Relaxed surfaces of Li3Sc5O8 (P-4m2)

Miller indices refer to the conventional cell with roughly a = 4.3 Å, c = 9.0 Å. A slab's termination, or an adsorbate's site, needn't be the most stable one. Unless it was free, the lattice is the bulk crystal's, which may come from another functional.

A (100) slab (9 Li, 24 O and 15 Sc atoms), relaxed in r2SCAN with the first 16 atoms held:
48
Lattice="4.2919 0 0 0 8.8066 0 0 0 25.6297" pbc="T T F"
Sc 0 0 11.742
O 0 2.227 11.742
Li 2.146 2.378 11.742
Sc 0 4.403 11.742
O 2.146 4.429 11.742
Sc 2.146 6.537 11.742
O 0 6.579 11.742
O 2.146 8.759 11.742
O 0 0.047 13.888
Sc 2.146 0 13.888
O 2.146 2.124 13.888
Sc 0 2.269 13.888
O 0 4.377 13.888
Li 2.146 4.403 13.888
Li 0 6.428 13.888
O 2.146 6.683 13.888
Sc 0 0.068 7.448
O 2.146 4.454 7.412
O 0 6.569 7.431
O 2.146 8.733 7.404
O 0 2.224 7.468
Li 2.146 2.339 7.531
Sc 0 4.351 7.546
Sc 2.146 6.56 7.567
O 0 0.019 9.548
Sc 2.146 0.027 9.583
Sc 0 2.234 9.624
O 2.146 2.152 9.604
Li 2.146 4.343 9.635
O 0 4.383 9.565
Li 0 6.467 9.615
O 2.146 6.668 9.582
Li 2.146 2.374 16.026
Sc 0 4.432 16.01
O 2.146 4.42 16
Sc 2.146 6.531 16.022
O 0 6.578 16.009
Sc 0 8.766 16.049
O 0 2.212 16.088
O 2.146 8.765 16.068
Sc 0 2.305 18.138
O 0 4.31 18.092
Li 2.146 4.56 18.111
O 2.146 6.699 18.093
O 0 0.132 18.234
Li 0 6.335 18.18
Sc 2.146 8.734 18.172
O 2.146 2.063 18.284

A (001) slab (6 Li, 16 O and 10 Sc atoms), relaxed in r2SCAN with the first 16 atoms held:
32
Lattice="4.2919 0 0 0 4.2919 0 0 0 30.4368" pbc="T T F"
Li 2.146 0 11.755
O 0 0 11.906
Sc 0 2.146 11.864
O 2.146 2.146 12.009
Sc 0 0 14.133
O 0 2.146 14.086
Sc 2.146 2.146 14.133
O 2.146 0 14.18
O 2.146 2.146 16.257
O 0 0 16.36
Sc 2.146 0 16.402
Li 0 2.146 16.511
Sc 0 0 18.536
O 2.146 0 18.51
Li 2.146 2.146 18.536
O 0 2.146 18.562
O 2.146 2.146 7.438
Sc 2.146 0 7.532
O 0 0 7.643
Li 0 2.146 7.648
Li 2.146 2.146 9.532
O 2.146 0 9.578
Sc 0 0 9.724
O 0 2.146 9.779
Li 2.146 0 20.561
O 0 0 20.704
Sc 0 2.146 20.684
O 2.146 2.146 20.832
Sc 0 0 22.831
O 0 2.146 22.935
Sc 2.146 2.146 22.895
O 2.146 0 22.971

A (201) slab (15 Li, 40 O and 25 Sc atoms), relaxed in r2SCAN with the first 32 atoms held:
80
Lattice="4.2919 0 0 0 18.1286 0 0 0 25.8398" pbc="T T F"
Sc 2.146 8.048 11.093
O 0 8.094 11.104
Sc 0 17.112 11.093
O 2.146 17.067 11.081
O 0 1.148 11.62
O 2.146 10.111 11.595
Sc 0 10.253 11.63
Li 2.146 1.295 11.656
Sc 0 3.262 12.135
O 2.146 3.287 12.141
O 0 12.301 12.129
Li 2.146 12.326 12.135
Sc 2.146 5.335 12.64
Li 0 14.294 12.614
O 0 5.376 12.65
O 2.146 14.541 12.675
Sc 0 7.54 13.178
O 2.146 7.494 13.166
Sc 2.146 16.604 13.178
O 0 16.65 13.189
O 2.146 0.539 13.68
Sc 0 0.681 13.715
O 0 9.704 13.705
Li 2.146 9.851 13.741
O 0 2.729 14.214
Li 2.146 2.754 14.22
Sc 0 11.818 14.22
O 2.146 11.843 14.226
Li 0 4.721 14.699
O 0 13.933 14.735
Sc 2.146 13.891 14.725
O 2.146 4.969 14.76
O 0 2.468 7.568
Li 2.146 2.546 7.581
O 2.146 4.489 7.954
Sc 0 4.371 8.079
O 0 6.491 8.519
Li 0 15.711 8.546
Sc 2.146 6.467 8.581
O 2.146 15.659 8.599
O 2.146 8.579 8.981
Sc 0 8.664 9.035
Sc 2.146 17.578 9.046
O 0 17.698 9.01
O 2.146 1.553 9.401
Sc 0 1.684 9.401
O 0 10.72 9.551
Li 2.146 10.769 9.653
O 0 3.757 10.031
Li 2.146 3.821 10.092
Sc 0 12.728 10.137
O 2.146 12.797 10.089
O 0 14.903 10.494
Sc 2.146 14.86 10.49
Li 0 5.823 10.587
O 2.146 5.98 10.578
O 0 7.076 15.324
Sc 0 16.032 15.261
O 2.146 16.042 15.288
Sc 2.146 7.165 15.353
O 2.146 9.176 15.673
O 0 0.08 15.814
Li 2.146 0.222 15.767
Sc 0 9.385 15.865
O 0 11.326 16.229
Li 2.146 11.479 16.302
Sc 0 2.267 16.383
O 2.146 2.265 16.367
Sc 2.146 4.372 16.644
O 0 4.377 16.766
Li 0 13.191 16.79
O 2.146 13.552 16.766
Sc 0 6.443 17.335
Sc 2.146 15.464 17.326
O 2.146 6.328 17.365
O 0 15.627 17.427
Sc 0 17.73 17.822
O 2.146 17.541 17.921
Li 2.146 1.402 18.238
O 0 1.506 18.268

A (101) slab (9 Li, 24 O and 15 Sc atoms), relaxed in r2SCAN with the first 16 atoms held:
48
Lattice="4.2919 0 0 0 9.7968 0 0 0 25.5872" pbc="T T F"
Li 0 2.958 11.308
O 2.146 3.187 11.42
O 0 8.038 11.397
Li 2.146 8.174 11.463
Sc 0 0.198 12.35
O 2.146 0.221 12.361
O 0 5.139 12.371
Sc 2.146 5.096 12.35
Sc 2.146 2.116 13.285
O 0 2.154 13.303
O 2.146 7.005 13.28
Sc 0 7.136 13.344
O 2.146 4.114 14.258
Sc 0 4.156 14.279
O 0 9.031 14.268
Li 2.146 9.054 14.279
Li 0 5.225 7.636
O 0 0.292 7.7
O 2.146 5.142 7.667
Li 2.146 0.358 7.769
Sc 2.146 6.921 8.518
O 0 7.027 8.51
Sc 0 2.026 8.611
O 2.146 2.104 8.587
O 2.146 8.866 9.337
O 0 4.046 9.404
Sc 2.146 4.018 9.379
Sc 0 8.98 9.368
O 0 1.09 10.404
Sc 0 6.032 10.441
O 2.146 6.017 10.399
Li 2.146 1.178 10.466
Li 0 1.137 15.134
O 2.146 1.341 15.246
O 0 6.136 15.224
Li 2.146 6.272 15.291
O 0 3.227 16.238
O 2.146 8.185 16.242
Sc 2.146 3.305 16.32
Sc 0 8.132 16.264
Sc 2.146 0.347 16.96
O 2.146 5.24 17.028
O 0 0.333 17.064
Sc 0 5.312 17.248
Li 2.146 6.986 17.936
O 0 7.113 17.996
O 2.146 2.065 18.129
Sc 0 2.209 18.104
